Relaxed structures: I-42m Cu2CdGeSe4(001) on Pm-3m BaSnO3(100)

1 cell of Cu2CdGeSe4(001) on 2 of BaSnO3(100), with [100] along [011]; the film is strained by +1.3% and +1.3% in the plane and −1.9% along its normal. The learned potential PET-MAD placed the film on the substrate, for up to three pairs of terminations. DFT then relaxed up to 6 Å on each side of the interface, with the rest of the substrate held and the rest of the film rigid, and the same atoms of each slab alone.

The interface (10 Ba, 4 Cd, 8 Cu, 4 Ge, 30 O, 16 Se and 10 Sn atoms), relaxed in r2SCAN+rVV10:
82
Lattice="4.1233 4.1233 0 -4.1233 4.1233 0 0 0 53.76" pbc="T T F"
O 2.059 2.06 6.568
O 2.059 6.183 6.568
Ba -4.122 4.122 6.692
Ba 0.001 4.122 6.692
O 0 2.06 8.628
O -2.061 4.122 8.628
O 2.062 4.122 8.628
Sn -2.063 6.183 8.607
O 0 6.183 8.628
Sn 2.061 6.183 8.607
O -2.063 2.062 10.678
O 2.061 2.062 10.678
Ba -0.003 4.12 10.707
Ba 4.121 4.12 10.707
Sn -2.062 2.062 12.741
O 0 2.062 12.741
Sn 2.062 2.062 12.741
O -2.062 4.123 12.741
O 2.062 4.123 12.741
O 0 6.185 12.741
Ba 0 0 14.802
O -2.062 2.062 14.802
O 2.062 2.062 14.802
Ba 0 4.123 14.802
Sn -2.062 2.062 16.864
O 0 2.062 16.864
Sn 2.062 2.062 16.864
O -2.062 4.123 16.864
O 2.062 4.123 16.864
O 0 6.185 16.864
Ba 0 0 18.926
O -2.062 2.062 18.926
O 2.062 2.062 18.926
Ba 0 4.123 18.926
Sn -2.063 2.066 20.984
O -0.003 2.069 20.962
Sn 2.055 2.073 20.978
O -2.064 4.132 21.023
O 2.057 4.131 20.951
O -0.004 6.194 21
O 2.015 2.152 23.037
O 2.093 6.124 23.043
Ba 0.006 4.136 23.07
Ba 4.102 4.14 23.068
O -2.073 4.136 24.953
O -0.018 6.22 24.983
Sn -2.078 2.133 25.076
O -0.001 2.087 25.127
Sn -2.067 6.145 25.054
O 2.045 4.184 25.203
Cu 2.103 3.696 27.089
Se 2.026 5.931 27.988
Se -1.799 5.753 28.071
Cd 0.104 2.011 29.46
Ge 0.12 6.068 29.455
Se 0.117 7.98 30.914
Se 0.132 4.19 30.962
Cu -1.955 3.995 32.153
Cu 2.2 3.992 32.166
Se -1.773 1.936 33.386
Se -2.1 6.059 33.388
Ge 0.124 1.932 34.863
Cd 0.125 6.053 34.862
Se 0.124 3.829 36.339
Se -4.002 4.156 36.337
Cu -1.94 3.996 37.569
Cu 2.183 3.997 37.571
Se -1.773 6.059 38.8
Se 2.023 6.059 38.803
Cd 0.125 1.93 40.276
Ge 0.124 6.055 40.277
Se 0.121 4.156 41.751
Se 0.123 7.953 41.753
Cu -1.94 3.997 42.985
Cu 2.183 3.996 42.983
Se -1.782 1.941 44.199
Se -2.094 6.054 44.203
Ge 0.122 1.93 45.67
Cd 0.126 6.055 45.739
Se -0.042 0.079 47.178
Se 0.295 3.783 47.176
Cu -1.935 3.988 47.215

The strained slab of I-42m Cu2CdGeSe4(001) alone (4 Cd, 8 Cu, 4 Ge and 16 Se atoms), relaxed in r2SCAN+rVV10:
32
Lattice="4.1233 4.1233 0 -4.1233 4.1233 0 0 0 33.6" pbc="T T F"
Cu 2.141 4.057 7.124
Se -1.779 5.95 7.181
Se 1.934 6.287 7.181
Cd 0.077 1.991 8.639
Ge 0.078 6.115 8.698
Se 0.082 4.209 10.169
Se 0.071 8.02 10.17
Cu -1.984 4.053 11.389
Cu 2.138 4.052 11.394
Se -1.822 1.991 12.619
Se 1.973 1.99 12.622
Ge 0.075 1.987 14.097
Cd 0.076 6.108 14.095
Se 0.071 0.087 15.57
Se 0.074 3.884 15.573
Cu -1.99 4.051 16.802
Cu 2.134 4.052 16.805
Se -1.822 6.114 18.033
Se 1.973 6.114 18.036
Cd 0.076 1.984 19.509
Ge 0.075 6.11 19.511
Se 0.071 4.211 20.984
Se 0.074 8.008 20.987
Cu -1.989 4.052 22.219
Cu 2.133 4.051 22.217
Se -1.831 1.996 23.432
Se 1.98 1.986 23.437
Ge 0.072 1.985 24.903
Cd 0.077 6.11 24.973
Se -0.092 0.134 26.412
Se 0.246 3.838 26.409
Cu -1.985 4.043 26.448

The interface (10 Ba, 4 Cd, 8 Cu, 4 Ge, 30 O, 16 Se and 10 Sn atoms), relaxed in r2SCAN+rVV10:
82
Lattice="4.1233 4.1233 0 -4.1233 4.1233 0 0 0 53.76" pbc="T T F"
O -0.001 2.059 6.544
O -2.059 4.122 6.544
O 2.064 4.122 6.544
O -0.001 6.182 6.544
Sn 2.06 2.06 6.563
Sn 2.06 6.184 6.563
Ba -0.002 4.12 8.535
Ba -0.002 8.243 8.535
O -2.062 6.184 8.589
O 2.062 6.184 8.589
O 0.001 2.061 10.645
O -2.059 4.122 10.646
O 2.064 4.122 10.646
O 0.001 6.184 10.645
Sn -2.061 6.183 10.651
Sn 2.062 6.183 10.651
Ba 0 0 12.705
O -2.062 2.062 12.705
O 2.062 2.062 12.705
Ba 0 4.123 12.705
Sn -2.062 2.062 14.767
O 0 2.062 14.767
Sn 2.062 2.062 14.767
O -2.062 4.123 14.767
O 2.062 4.123 14.767
O 0 6.185 14.767
Ba 0 0 16.829
O -2.062 2.062 16.829
O 2.062 2.062 16.829
Ba 0 4.123 16.829
Sn -2.062 2.062 18.89
O 0 2.062 18.89
Sn 2.062 2.062 18.89
O -2.062 4.123 18.89
O 2.062 4.123 18.89
O 0 6.185 18.89
Ba -0.001 4.123 20.934
Ba 4.123 4.123 20.937
O 2.062 6.183 20.937
O 2.06 2.063 20.961
O -0.018 2.055 23.014
Sn 2.06 2.061 23.029
O -2.048 4.106 22.998
O 2.045 4.138 23.005
O 0.016 6.19 23.011
Sn 2.06 6.184 23.003
Ba -0.008 4.125 24.971
Ba 4.121 4.122 24.994
O -2.058 6.177 25.024
O -2.063 2.066 25.099
Cu 2.052 6.172 27.035
Se 2.236 4.028 27.988
Se -2.27 4.192 27.993
Cd -0.016 4.108 29.448
Ge 4.105 4.109 29.489
Se -0.021 1.894 30.949
Se -0.021 6.322 30.948
Cu 2.041 2.047 32.17
Cu 2.04 6.169 32.17
Se -1.917 4.109 33.398
Se 1.878 4.108 33.401
Ge -0.02 4.105 34.876
Cd -0.019 8.226 34.874
Se -0.024 2.205 36.349
Se -0.021 6.002 36.352
Cu 2.038 2.045 37.581
Cu 2.039 6.17 37.584
Se -2.245 4.108 38.815
Se 2.206 4.109 38.812
Cd -0.019 4.102 40.288
Ge 4.103 4.105 40.29
Se -0.021 1.879 41.766
Se -0.024 6.328 41.763
Cu 2.039 2.047 42.998
Cu 2.038 6.168 42.996
Se -1.926 4.114 44.211
Se 1.885 4.104 44.216
Ge -0.023 4.103 45.682
Cd 4.105 4.104 45.752
Se -0.187 2.252 47.191
Se 0.151 5.956 47.188
Cu -2.08 6.161 47.227
